Relaxed structures from a DFT study of the reaction RuOF* → RuO* + F* on Ru(0001) precovered with 5.9 I per nm²

They can include metastable forms and reference structures, such as a clean host or a free molecule. Learned potentials proposed many of the starting structures, and made any amorphous part.

A slab (I6Ru64), relaxed in rev-vdW-DF2 with the first 32 atoms held:
70
Lattice="10.8425 0 0 -5.4212 9.3898 0 0 0 22.5" pbc="T T F"
Ru 0 1.565 6
Ru 2.711 1.565 6
Ru 5.421 1.565 6
Ru 8.132 1.565 6
Ru -1.355 3.912 6
Ru 1.355 3.912 6
Ru 4.066 3.912 6
Ru 6.777 3.912 6
Ru -2.711 6.26 6
Ru 0 6.26 6
Ru 2.711 6.26 6
Ru 5.421 6.26 6
Ru -4.066 8.607 6
Ru -1.355 8.607 6
Ru 1.355 8.607 6
Ru 4.066 8.607 6
Ru 1.355 0.783 8.138
Ru 4.066 0.783 8.138
Ru 6.777 0.783 8.138
Ru 9.487 0.783 8.138
Ru 0 3.13 8.138
Ru 2.711 3.13 8.138
Ru 5.421 3.13 8.138
Ru 8.132 3.13 8.138
Ru -1.355 5.477 8.138
Ru 1.355 5.477 8.138
Ru 4.066 5.477 8.138
Ru 6.777 5.477 8.138
Ru -2.711 7.825 8.138
Ru 0 7.825 8.138
Ru 2.711 7.825 8.138
Ru 5.421 7.825 8.138
Ru 0.003 1.561 10.271
Ru 2.707 1.561 10.27
Ru 5.426 1.568 10.273
Ru 8.135 1.562 10.26
Ru -1.345 3.907 10.274
Ru 1.353 3.914 10.266
Ru 4.07 3.901 10.268
Ru 6.783 3.911 10.271
Ru -2.711 6.271 10.267
Ru 0.006 6.265 10.271
Ru 2.722 6.264 10.271
Ru 5.432 6.252 10.269
Ru -4.047 8.601 10.267
Ru -1.361 8.593 10.267
Ru 1.36 8.606 10.27
Ru 4.062 8.6 10.274
Ru 1.342 0.761 12.34
Ru 4.029 0.777 12.324
Ru 6.784 0.783 12.313
Ru 9.487 0.787 12.314
Ru 2.706 3.125 12.309
Ru 8.131 3.124 12.315
Ru -1.335 5.511 12.325
Ru 1.359 5.482 12.31
Ru 4.074 5.469 12.308
Ru 6.802 5.477 12.34
Ru -2.708 7.824 12.319
Ru -0.009 7.845 12.338
Ru 5.446 7.789 12.321
Ru 0.009 3.12 12.355
Ru 5.428 3.138 12.357
Ru 2.701 7.824 12.367
I -0.087 1.153 14.65
I 3.704 2.25 14.629
I 7.183 4.04 14.65
I 0.101 5.063 14.631
I 4.342 6.769 14.627
I 1.064 8.881 14.641
